Relaxed point defects in In3AlO6 (R-3)

Each is one defect in a periodic cell, named by the atoms that it adds and removes. Nearby atoms may have rearranged, and its site needn't be the most stable one. Unless it was free, the lattice is the bulk crystal's, which may come from another functional.

One interstitial Mg atom (Al8In24MgO48, charge +2), loosely relaxed in r2SCAN:
81
Lattice="0 0 -10.4599 -8.8503 5.1097 -3.4867 8.8503 5.1097 -3.4867" pbc="T T T"
O 0.575 8.872 -16.04
In -1.577 8.263 -15.352
O 2.861 7.835 -14.684
O -0.966 8.944 -13.306
O 3.738 4.056 -13.212
O 0.571 3.702 -12.793
O -1.471 5.329 -12.813
O 0.922 6.329 -12.814
In -3.545 5.648 -12.694
O 7.392 5.286 -12.555
In 5.224 5.6 -12.599
In 2.257 7.976 -12.642
In -6.371 4.725 -11.866
In -1.362 3.402 -11.827
In 2.159 4.793 -11.785
In -0.782 7.15 -11.785
O -5.286 6.483 -11.704
O -2.879 7.486 -11.659
O 3.496 6.468 -11.637
O 2.737 2.721 -11.165
O 5.35 3.827 -11.2
O -3.445 3.898 -11.243
O 0.666 8.715 -11.17
Al 4.403 7.673 -10.489
Al -0.002 0.002 -10.372
O -0.986 3.909 -9.808
O -7.272 4.914 -9.815
O 1.644 4.958 -9.725
O -0.647 6.694 -9.718
O -3.879 6.285 -9.326
O 5.019 6.258 -9.327
O 2.919 7.877 -9.306
In -3.119 4.329 -9.209
In 5.779 4.278 -9.156
O 0.88 1.176 -9.069
In 2.237 2.898 -9.112
In 0.814 8.202 -9.087
Al 0.014 5.195 -8.737
Al -8.845 5.111 -8.504
In -0.906 2.346 -8.379
In -5.798 5.972 -8.296
In 3.07 5.956 -8.298
In -2.264 7.341 -8.34
O -2.972 2.404 -8.22
O -5.044 3.987 -8.173
O 3.853 3.961 -8.151
O -0.932 9.022 -8.026
O -1.653 5.287 -7.757
O 0.639 3.675 -7.712
O 7.218 5.288 -7.683
O 0.987 6.492 -7.679
Mg -0.004 0.001 -7.56
Al 4.442 2.572 -7.002
O -0.622 1.475 -6.332
O -2.89 7.412 -6.321
O -5.472 6.315 -6.23
O 3.47 6.322 -6.238
O 2.909 2.746 -5.84
O -3.502 3.721 -5.84
O 5.36 3.756 -5.821
In 0.815 3.079 -5.67
In -2.187 5.356 -5.722
In 6.695 5.415 -5.602
In 1.39 6.837 -5.625
Al 4.491 7.613 -5.25
In -5.225 4.591 -4.852
In -2.268 2.213 -4.813
In 3.622 4.587 -4.812
O -0.928 3.861 -4.685
O 1.504 4.905 -4.665
O -0.593 6.445 -4.733
O -7.346 4.904 -4.539
O -3.751 6.146 -4.27
O 0.973 1.331 -4.195
O 5.127 6.121 -4.193
Al 0.005 5.089 -3.515
O -4.975 4.013 -2.833
O -2.732 2.324 -2.747
In 1.341 1.717 -2.112
Al 4.346 2.526 -1.762
O -0.573 1.408 -1.054
